Relaxed structures from a DFT study of a vacancy of Mo in free-standing monolayer MoSi2N4

They can include metastable forms and reference structures, such as a clean host or a free molecule. Learned potentials proposed many of the starting structures, and made any amorphous part.

A slab (Mo35N144Si72, charge +1, net moment 1 μB), relaxed in r2SCAN+rVV10:
251
Lattice="17.3378 0 0 -8.6689 15.015 0 0 0 23" pbc="T T F"
N 1.436 0.829 8.044
N 4.327 0.833 8.043
N 7.222 0.835 8.036
N 10.115 0.835 8.036
N 13.009 0.833 8.043
N 15.9 0.829 8.044
N 2.885 3.331 8.043
N 5.777 3.335 8.034
N 8.668 3.337 8.033
N 11.56 3.335 8.034
N 14.451 3.331 8.043
N -0.001 3.352 7.999
N -1.447 5.843 8.032
N 1.445 5.843 8.032
N 4.334 5.837 8.036
N 7.224 5.839 8.033
N 10.113 5.839 8.033
N 13.003 5.837 8.036
N -2.891 8.341 8.033
N -0.001 8.343 8.028
N 2.89 8.341 8.033
N 5.781 8.342 8.036
N 8.668 8.343 8.034
N 11.556 8.342 8.036
N -4.332 10.841 8.032
N -1.444 10.843 8.028
N 1.443 10.843 8.028
N 4.331 10.841 8.032
N 7.226 10.85 8.043
N 10.111 10.85 8.043
N -5.766 13.338 7.999
N -2.886 13.345 8.032
N -0.001 13.347 8.033
N 2.885 13.345 8.032
N 5.765 13.338 7.998
N 8.668 13.355 8.044
Si -0.001 1.679 8.537
Si 2.875 1.66 8.531
Si 5.773 1.667 8.521
Si 8.668 1.668 8.521
Si 11.563 1.667 8.521
Si 14.462 1.66 8.531
Si -1.439 4.172 8.515
Si 1.438 4.172 8.515
Si 4.33 4.166 8.521
Si 7.222 4.17 8.519
Si 10.114 4.17 8.519
Si 13.006 4.166 8.521
Si -2.891 6.673 8.521
Si -0.001 6.675 8.515
Si 2.889 6.673 8.521
Si 5.779 6.673 8.521
Si 8.668 6.674 8.519
Si 11.558 6.673 8.521
Si -4.335 9.175 8.521
Si -1.445 9.175 8.517
Si 1.444 9.175 8.517
Si 4.334 9.175 8.521
Si 7.225 9.181 8.521
Si 10.112 9.181 8.521
Si -5.775 11.682 8.515
Si -2.888 11.677 8.516
Si -0.001 11.678 8.517
Si 2.887 11.677 8.515
Si 5.774 11.682 8.515
Si 8.668 11.694 8.531
Si -7.215 14.175 8.537
Si -4.337 14.174 8.515
Si -1.445 14.181 8.521
Si 1.444 14.181 8.521
Si 4.336 14.174 8.515
Si 7.214 14.175 8.536
N -0.001 1.812 10.245
N -7.1 14.109 10.245
N 7.099 14.108 10.244
N 2.848 1.644 10.273
N 14.489 1.644 10.273
N 5.77 1.668 10.261
N 8.668 1.67 10.26
N 11.567 1.668 10.26
N -1.445 4.191 10.261
N 1.444 4.191 10.261
N 4.33 4.162 10.26
N 7.222 4.17 10.259
N 10.114 4.17 10.259
N 13.007 4.162 10.26
N -2.892 6.674 10.26
N -0.001 6.683 10.255
N 2.891 6.674 10.26
N 5.781 6.672 10.26
N 8.668 6.674 10.259
N 11.556 6.672 10.26
N -4.335 9.173 10.26
N -1.445 9.176 10.257
N 1.443 9.176 10.257
N 4.334 9.173 10.26
N 7.229 9.183 10.261
N 10.108 9.183 10.261
N -5.762 11.668 10.261
N -2.881 11.673 10.256
N -0.001 11.677 10.257
N 2.88 11.673 10.255
N 5.761 11.668 10.261
N 8.668 11.725 10.273
N -4.317 14.17 10.262
N -1.443 14.182 10.26
N 1.442 14.182 10.26
N 4.316 14.17 10.261
Mo 5.782 0.002 11.5
Mo 8.668 0.001 11.5
Mo 11.555 0.001 11.5
Mo -1.389 2.515 11.499
Mo 1.388 2.515 11.5
Mo 4.312 2.489 11.5
Mo 7.219 2.502 11.5
Mo 10.118 2.502 11.5
Mo 13.025 2.489 11.5
Mo -0.001 5.027 11.5
Mo 2.892 5.006 11.5
Mo 5.777 5.001 11.5
Mo 8.668 5.005 11.5
Mo 11.56 5.001 11.5
Mo 14.444 5.006 11.5
Mo -1.446 7.51 11.5
Mo 1.445 7.51 11.5
Mo 4.335 7.506 11.5
Mo 7.226 7.511 11.5
Mo 10.111 7.511 11.5
Mo 13.002 7.506 11.5
Mo -2.887 10.008 11.5
Mo -0.001 10.01 11.5
Mo 2.886 10.008 11.5
Mo 5.779 10.006 11.5
Mo 8.668 10.035 11.5
Mo 11.558 10.006 11.5
Mo -4.316 12.501 11.5
Mo -1.442 12.511 11.5
Mo 1.441 12.511 11.5
Mo 4.315 12.501 11.5
Mo -7.186 12.554 11.501
Mo 7.184 12.554 11.5
Mo -5.797 14.96 11.5
Mo 5.795 14.96 11.5
N 2.848 1.644 12.728
N 14.489 1.644 12.727
N 5.77 1.668 12.74
N 8.668 1.67 12.74
N 11.567 1.668 12.739
N -1.445 4.191 12.739
N 1.444 4.191 12.739
N 4.33 4.162 12.739
N 7.222 4.17 12.741
N 10.115 4.17 12.741
N 13.007 4.162 12.739
N -2.892 6.674 12.74
N -0.001 6.683 12.744
N 2.891 6.674 12.74
N 5.78 6.672 12.74
N 8.668 6.674 12.741
N 11.556 6.672 12.74
N -4.335 9.173 12.74
N -1.445 9.176 12.743
N 1.443 9.176 12.743
N 4.334 9.173 12.74
N 7.229 9.183 12.739
N 10.108 9.183 12.739
N -5.762 11.668 12.739
N -2.881 11.673 12.745
N -0.001 11.677 12.743
N 2.88 11.673 12.744
N 5.761 11.668 12.739
N 8.668 11.725 12.727
N -4.317 14.17 12.739
N -1.443 14.182 12.74
N 1.442 14.182 12.74
N 4.316 14.17 12.739
N 0 1.812 12.756
N -7.1 14.108 12.756
N 7.099 14.109 12.756
Si 0 1.679 14.463
Si 2.875 1.66 14.469
Si 5.773 1.667 14.479
Si 8.668 1.668 14.479
Si 11.563 1.667 14.478
Si 14.462 1.66 14.469
Si -1.439 4.172 14.485
Si 1.438 4.172 14.485
Si 4.33 4.166 14.479
Si 7.222 4.17 14.481
Si 10.114 4.17 14.481
Si 13.006 4.166 14.479
Si -2.891 6.673 14.479
Si -0.001 6.675 14.484
Si 2.89 6.673 14.479
Si 5.779 6.673 14.479
Si 8.668 6.674 14.481
Si 11.558 6.673 14.479
Si -4.335 9.175 14.479
Si -1.445 9.176 14.482
Si 1.444 9.176 14.482
Si 4.334 9.175 14.479
Si 7.225 9.181 14.478
Si 10.112 9.181 14.479
Si -5.775 11.683 14.485
Si -2.888 11.677 14.484
Si -0.001 11.678 14.482
Si 2.887 11.677 14.484
Si 5.774 11.683 14.485
Si 8.668 11.694 14.469
Si -7.215 14.175 14.463
Si -4.337 14.174 14.485
Si -1.445 14.181 14.479
Si 1.444 14.181 14.479
Si 4.336 14.174 14.485
Si 7.214 14.175 14.463
N 1.437 0.829 14.956
N 4.328 0.833 14.957
N 7.222 0.835 14.964
N 10.115 0.835 14.964
N 13.009 0.833 14.957
N 15.9 0.829 14.956
N 2.885 3.331 14.957
N 5.777 3.335 14.966
N 8.668 3.337 14.967
N 11.56 3.335 14.966
N 14.451 3.331 14.957
N 0 3.352 15.002
N -1.447 5.843 14.968
N 1.446 5.843 14.968
N 4.334 5.837 14.964
N 7.224 5.839 14.967
N 10.113 5.839 14.967
N 13.003 5.837 14.964
N -2.891 8.341 14.967
N -0.001 8.343 14.971
N 2.89 8.341 14.967
N 5.781 8.342 14.964
N 8.668 8.343 14.966
N 11.556 8.342 14.964
N -4.332 10.841 14.968
N -1.444 10.843 14.971
N 1.443 10.843 14.971
N 4.331 10.841 14.968
N 7.226 10.85 14.957
N 10.111 10.85 14.957
N -5.766 13.338 15.002
N -2.886 13.345 14.968
N 0 13.347 14.967
N 2.885 13.345 14.968
N 5.765 13.338 15.001
N 8.668 13.355 14.956

A slab (Mo35N144Si72), relaxed in HSE06:
251
Lattice="17.2989 0 0 -8.6494 14.9813 0 0 0 23" pbc="T T F"
N 7.206 0.834 8.041
N 10.093 0.834 8.041
N 0 3.347 8.001
N 5.764 3.328 8.039
N 8.649 3.33 8.038
N 11.534 3.328 8.039
N -1.443 5.831 8.037
N 1.443 5.831 8.037
N 4.325 5.824 8.041
N 7.208 5.826 8.038
N 10.091 5.826 8.038
N 12.974 5.824 8.041
N -2.884 8.323 8.038
N 0 8.325 8.032
N 2.884 8.323 8.037
N 5.768 8.324 8.041
N 8.649 8.325 8.039
N 11.53 8.324 8.041
N -4.321 10.816 8.037
N -1.44 10.819 8.032
N 1.439 10.819 8.032
N 4.321 10.816 8.037
N -5.751 13.308 8.002
N -2.878 13.315 8.037
N 0 13.317 8.037
N 2.878 13.315 8.037
N 5.75 13.307 8.001
N 1.433 0.827 8.054
N 4.317 0.831 8.051
N 12.981 0.831 8.051
N 15.866 0.827 8.054
N 2.879 3.323 8.051
N 14.42 3.323 8.051
N 7.211 10.827 8.051
N 10.088 10.827 8.051
N 8.649 13.327 8.054
Si 2.868 1.656 8.55
Si 5.761 1.664 8.537
Si 8.649 1.665 8.536
Si 11.538 1.664 8.537
Si 14.431 1.656 8.549
Si -1.435 4.164 8.529
Si 1.435 4.164 8.529
Si 4.321 4.157 8.537
Si 7.207 4.161 8.534
Si 10.092 4.161 8.534
Si 12.978 4.157 8.537
Si -2.884 6.659 8.535
Si 0 6.662 8.529
Si 2.884 6.659 8.535
Si 5.767 6.658 8.536
Si 8.649 6.66 8.534
Si 11.532 6.658 8.536
Si -4.325 9.154 8.535
Si -1.441 9.155 8.531
Si 1.441 9.155 8.531
Si 4.325 9.154 8.535
Si 7.21 9.16 8.537
Si 10.089 9.16 8.537
Si -5.76 11.656 8.529
Si -2.88 11.65 8.529
Si 0 11.652 8.531
Si 2.88 11.65 8.529
Si 5.76 11.656 8.529
Si 8.649 11.67 8.55
Si -4.325 14.142 8.529
Si -1.441 14.149 8.535
Si 1.441 14.149 8.535
Si 4.325 14.142 8.529
Si 0 1.679 8.552
Si -7.195 14.142 8.552
Si 7.195 14.141 8.551
N 2.837 1.638 10.287
N 14.461 1.638 10.286
N 5.757 1.665 10.271
N 8.649 1.667 10.27
N 11.542 1.665 10.271
N -0.001 1.83 10.254
N -1.441 4.19 10.272
N 1.441 4.189 10.272
N 4.321 4.153 10.271
N 7.207 4.161 10.269
N 10.092 4.161 10.269
N 12.978 4.153 10.271
N -2.886 6.661 10.27
N 0 6.673 10.265
N 2.886 6.661 10.27
N 5.768 6.657 10.27
N 8.649 6.66 10.269
N 11.531 6.657 10.27
N -4.324 9.151 10.27
N -1.44 9.156 10.267
N 1.44 9.156 10.267
N 4.324 9.151 10.27
N 7.213 9.163 10.271
N 10.086 9.163 10.271
N -5.742 11.639 10.273
N -2.87 11.645 10.265
N 2.87 11.645 10.265
N 5.741 11.639 10.272
N 0 11.651 10.267
N 8.65 11.705 10.287
N -7.065 14.067 10.254
N -4.301 14.134 10.273
N -1.438 14.15 10.27
N 4.301 14.134 10.272
N 7.065 14.066 10.253
N 1.438 14.15 10.27
Mo 5.773 0.002 11.5
Mo 8.649 0.001 11.5
Mo 11.526 0.002 11.5
Mo -1.383 2.525 11.5
Mo 1.383 2.525 11.5
Mo 4.302 2.484 11.5
Mo 7.204 2.497 11.5
Mo 10.095 2.497 11.5
Mo 12.997 2.484 11.5
Mo 0 5.024 11.5
Mo 2.888 4.999 11.5
Mo 5.765 4.99 11.5
Mo 8.649 4.994 11.5
Mo 11.534 4.99 11.5
Mo 14.411 4.999 11.5
Mo -4.326 7.49 11.5
Mo -1.442 7.496 11.5
Mo 1.442 7.496 11.5
Mo 4.326 7.49 11.5
Mo 7.21 7.494 11.5
Mo 10.088 7.494 11.5
Mo -2.878 9.984 11.5
Mo 0 9.987 11.5
Mo 2.878 9.984 11.5
Mo 5.764 9.981 11.5
Mo 8.649 10.014 11.5
Mo 11.534 9.981 11.5
Mo -7.154 12.521 11.5
Mo -4.299 12.469 11.5
Mo -1.437 12.482 11.5
Mo 1.436 12.482 11.5
Mo 4.298 12.469 11.5
Mo 7.154 12.521 11.5
Mo -5.771 14.917 11.5
Mo 5.771 14.917 11.5
N 2.837 1.638 12.714
N 14.461 1.638 12.713
N 5.757 1.665 12.729
N 8.649 1.667 12.73
N 11.542 1.665 12.729
N 0 1.83 12.747
N -1.441 4.19 12.728
N 1.441 4.19 12.728
N 4.321 4.153 12.729
N 7.207 4.161 12.731
N 10.092 4.161 12.731
N 12.978 4.153 12.729
N -2.886 6.661 12.73
N 0 6.673 12.735
N 2.886 6.661 12.73
N 5.768 6.657 12.73
N 8.649 6.66 12.731
N 11.531 6.657 12.73
N -4.324 9.151 12.73
N -1.44 9.156 12.733
N 1.44 9.156 12.733
N 4.324 9.151 12.73
N 7.213 9.163 12.729
N 10.086 9.163 12.729
N -5.741 11.639 12.728
N -2.87 11.645 12.735
N 2.87 11.645 12.735
N 5.741 11.639 12.727
N 0 11.65 12.733
N 8.649 11.705 12.714
N -7.065 14.066 12.747
N -4.301 14.134 12.728
N -1.438 14.15 12.73
N 1.438 14.15 12.73
N 4.301 14.134 12.727
N 7.065 14.067 12.746
Si 0 1.679 14.449
Si -7.195 14.141 14.449
Si 7.195 14.142 14.448
Si 2.868 1.656 14.451
Si 5.761 1.664 14.463
Si 8.649 1.665 14.464
Si 11.538 1.664 14.463
Si 14.431 1.656 14.45
Si -1.435 4.164 14.471
Si 1.435 4.164 14.471
Si 4.321 4.157 14.463
Si 7.207 4.161 14.466
Si 10.092 4.161 14.466
Si 12.978 4.157 14.463
Si -2.884 6.659 14.465
Si 0 6.662 14.471
Si 2.884 6.659 14.465
Si 5.767 6.658 14.464
Si 8.649 6.66 14.466
Si 11.532 6.658 14.464
Si -4.325 9.154 14.465
Si -1.441 9.155 14.469
Si 1.441 9.155 14.469
Si 4.325 9.154 14.465
Si 7.21 9.16 14.463
Si 10.089 9.16 14.463
Si -5.76 11.656 14.471
Si -2.88 11.65 14.471
Si 0 11.652 14.469
Si 2.88 11.65 14.471
Si 5.76 11.656 14.471
Si 8.649 11.67 14.451
Si -4.325 14.142 14.471
Si -1.441 14.149 14.465
Si 1.441 14.15 14.465
Si 4.325 14.142 14.471
N 1.433 0.827 14.946
N 4.317 0.831 14.949
N 12.981 0.831 14.949
N 15.866 0.827 14.946
N 2.879 3.323 14.949
N 14.42 3.323 14.949
N 7.211 10.827 14.949
N 10.088 10.827 14.949
N 8.649 13.327 14.946
N 7.206 0.834 14.959
N 10.093 0.834 14.959
N 0 3.347 14.999
N 5.764 3.328 14.961
N 8.649 3.33 14.962
N 11.534 3.328 14.961
N -1.443 5.831 14.963
N 1.443 5.831 14.963
N 4.325 5.824 14.959
N 7.208 5.826 14.962
N 10.091 5.826 14.962
N 12.974 5.824 14.959
N -2.884 8.323 14.962
N 0 8.325 14.968
N 2.884 8.323 14.962
N 5.768 8.324 14.959
N 8.649 8.325 14.961
N 11.53 8.324 14.959
N -4.321 10.816 14.963
N -1.439 10.819 14.968
N 1.439 10.819 14.968
N 4.321 10.816 14.963
N -5.751 13.308 14.999
N -2.878 13.315 14.963
N 0 13.317 14.962
N 2.878 13.315 14.963
N 5.751 13.308 14.999

A slab (Mo35N144Si72, charge -1, net moment 1 μB), relaxed in r2SCAN+rVV10:
251
Lattice="17.3378 0 0 -8.6689 15.015 0 0 0 23" pbc="T T F"
N 1.437 0.83 8.04
N 4.33 0.834 8.028
N 7.223 0.835 8.023
N 10.115 0.835 8.025
N 13.009 0.832 8.033
N 15.898 0.826 8.033
N 0 3.348 7.992
N 2.887 3.333 8.028
N 5.778 3.336 8.023
N 8.669 3.337 8.022
N 11.561 3.335 8.023
N 14.452 3.329 8.034
N -1.447 5.842 8.02
N 1.445 5.842 8.02
N 4.335 5.838 8.024
N 7.224 5.839 8.022
N 10.114 5.839 8.023
N 13.003 5.836 8.025
N -2.891 8.341 8.022
N -0.001 8.342 8.017
N 2.889 8.34 8.021
N 5.78 8.343 8.025
N 8.668 8.344 8.023
N 11.556 8.343 8.025
N -4.333 10.841 8.019
N -1.445 10.843 8.017
N 1.441 10.842 8.017
N 4.329 10.84 8.021
N 7.224 10.849 8.032
N 10.109 10.851 8.033
N -5.77 13.341 7.992
N -2.887 13.346 8.019
N -0.002 13.346 8.021
N 2.883 13.344 8.021
N 5.761 13.336 7.984
N 8.664 13.355 8.033
Si 2.876 1.661 8.534
Si 5.773 1.666 8.525
Si 8.669 1.668 8.524
Si 11.565 1.666 8.526
Si 14.464 1.656 8.54
Si -1.437 4.169 8.521
Si 1.438 4.169 8.521
Si 4.33 4.167 8.525
Si 7.223 4.17 8.523
Si 10.116 4.17 8.523
Si 13.009 4.165 8.526
Si -2.889 6.672 8.524
Si -0.001 6.673 8.519
Si 2.888 6.672 8.523
Si 5.779 6.673 8.524
Si 8.669 6.676 8.523
Si 11.559 6.673 8.524
Si -4.336 9.177 8.524
Si -1.446 9.175 8.52
Si 1.443 9.175 8.52
Si 4.333 9.175 8.524
Si 7.225 9.182 8.526
Si 10.111 9.183 8.525
Si -5.777 11.686 8.521
Si -2.89 11.678 8.518
Si -0.002 11.678 8.52
Si 2.886 11.676 8.519
Si 5.773 11.683 8.519
Si 8.666 11.697 8.539
Si -4.34 14.176 8.521
Si -1.447 14.18 8.523
Si 1.443 14.18 8.524
Si 4.336 14.173 8.519
Si 7.21 14.173 8.546
Si -0.003 1.675 8.555
Si -7.221 14.176 8.555
N 7.086 14.102 10.241
N 14.488 1.636 10.272
N 2.868 1.657 10.264
N 5.776 1.668 10.256
N 8.67 1.67 10.256
N 11.568 1.669 10.258
N -0.014 1.788 10.252
N -1.442 4.194 10.257
N 1.447 4.188 10.257
N 4.333 4.168 10.256
N 7.225 4.171 10.255
N 10.116 4.17 10.256
N 13.009 4.163 10.257
N -2.891 6.675 10.256
N 0 6.684 10.252
N 2.891 6.675 10.256
N 5.781 6.674 10.256
N 8.669 6.676 10.256
N 11.558 6.673 10.256
N -4.333 9.174 10.256
N -1.444 9.176 10.253
N 1.442 9.175 10.253
N 4.332 9.172 10.256
N 7.229 9.184 10.258
N 10.11 9.184 10.257
N -5.759 11.67 10.257
N -2.881 11.673 10.251
N -0.002 11.676 10.253
N 2.877 11.671 10.252
N 5.757 11.665 10.259
N 8.66 11.727 10.271
N -7.13 14.112 10.253
N -4.319 14.174 10.257
N -1.443 14.181 10.255
N 1.44 14.18 10.256
N 4.311 14.167 10.259
Mo 5.782 0.001 11.5
Mo 8.668 0 11.5
Mo 11.553 0 11.5
Mo -1.373 2.517 11.5
Mo 1.413 2.503 11.5
Mo 4.322 2.495 11.5
Mo 7.223 2.503 11.5
Mo 10.119 2.502 11.5
Mo 13.028 2.489 11.5
Mo -2.891 5.006 11.5
Mo 0.002 5.025 11.5
Mo 2.892 5.007 11.5
Mo 5.779 5.003 11.5
Mo 8.67 5.006 11.5
Mo 11.562 5.001 11.5
Mo -4.335 7.507 11.5
Mo -1.444 7.511 11.5
Mo 1.444 7.51 11.5
Mo 4.334 7.507 11.5
Mo 7.227 7.512 11.5
Mo 10.113 7.512 11.5
Mo -5.779 10.008 11.5
Mo -2.886 10.009 11.5
Mo -0.001 10.009 11.5
Mo 2.884 10.006 11.5
Mo 5.777 10.005 11.5
Mo 8.67 10.037 11.5
Mo -4.316 12.505 11.5
Mo -1.443 12.51 11.5
Mo 1.439 12.509 11.5
Mo 4.311 12.499 11.5
Mo -7.177 12.567 11.5
Mo 7.182 12.55 11.5
Mo -5.795 14.985 11.5
Mo 5.791 14.956 11.5
N 14.488 1.636 12.728
N 2.868 1.657 12.735
N 5.776 1.668 12.743
N 8.67 1.67 12.744
N 11.568 1.669 12.742
N -0.014 1.788 12.748
N -1.442 4.194 12.743
N 1.447 4.188 12.743
N 4.333 4.168 12.743
N 7.225 4.171 12.744
N 10.116 4.17 12.744
N 13.009 4.163 12.743
N -2.891 6.675 12.744
N 0 6.684 12.748
N 2.891 6.675 12.744
N 5.781 6.674 12.744
N 8.67 6.676 12.744
N 11.558 6.673 12.743
N -4.334 9.174 12.743
N -1.444 9.176 12.747
N 1.442 9.175 12.747
N 4.332 9.172 12.744
N 7.229 9.184 12.742
N 10.11 9.184 12.743
N -5.759 11.67 12.743
N -2.881 11.673 12.748
N -0.002 11.676 12.747
N 2.877 11.671 12.748
N 5.757 11.665 12.741
N 8.66 11.727 12.729
N -7.13 14.112 12.746
N -4.319 14.174 12.743
N -1.443 14.181 12.744
N 1.44 14.18 12.744
N 4.311 14.167 12.741
N 7.086 14.102 12.759
Si -0.002 1.675 14.445
Si -7.221 14.176 14.444
Si 2.876 1.661 14.465
Si 5.774 1.666 14.475
Si 8.669 1.668 14.476
Si 11.565 1.666 14.474
Si 14.464 1.657 14.46
Si -1.437 4.17 14.479
Si 1.438 4.169 14.479
Si 4.33 4.167 14.475
Si 7.223 4.17 14.477
Si 10.116 4.17 14.477
Si 13.009 4.165 14.474
Si -2.889 6.672 14.476
Si -0.001 6.674 14.481
Si 2.888 6.672 14.476
Si 5.779 6.673 14.476
Si 8.669 6.676 14.477
Si 11.559 6.673 14.475
Si -4.336 9.177 14.476
Si -1.446 9.175 14.479
Si 1.443 9.175 14.48
Si 4.333 9.175 14.476
Si 7.225 9.182 14.474
Si 10.111 9.183 14.474
Si -5.777 11.686 14.479
Si -2.89 11.678 14.481
Si -0.002 11.678 14.48
Si 2.886 11.676 14.481
Si 5.773 11.683 14.48
Si 8.666 11.697 14.46
Si -4.34 14.176 14.478
Si -1.447 14.18 14.476
Si 1.443 14.18 14.476
Si 4.336 14.173 14.481
Si 7.21 14.173 14.454
N 1.437 0.83 14.96
N 4.33 0.834 14.971
N 7.223 0.835 14.976
N 10.115 0.835 14.975
N 13.008 0.832 14.967
N 15.899 0.826 14.967
N 0 3.349 15.008
N 2.887 3.333 14.972
N 5.778 3.336 14.977
N 8.669 3.337 14.977
N 11.56 3.335 14.977
N 14.452 3.33 14.966
N -1.446 5.842 14.98
N 1.445 5.842 14.98
N 4.335 5.838 14.976
N 7.225 5.839 14.977
N 10.114 5.839 14.977
N 13.003 5.836 14.975
N -2.891 8.341 14.978
N -0.001 8.343 14.983
N 2.889 8.341 14.979
N 5.781 8.343 14.975
N 8.668 8.344 14.977
N 11.556 8.343 14.975
N -4.333 10.841 14.98
N -1.445 10.843 14.983
N 1.441 10.842 14.983
N 4.329 10.84 14.979
N 7.225 10.85 14.968
N 10.109 10.851 14.966
N -5.77 13.341 15.007
N -2.887 13.346 14.98
N -0.002 13.347 14.979
N 2.883 13.344 14.979
N 5.761 13.335 15.016
N 8.665 13.355 14.966
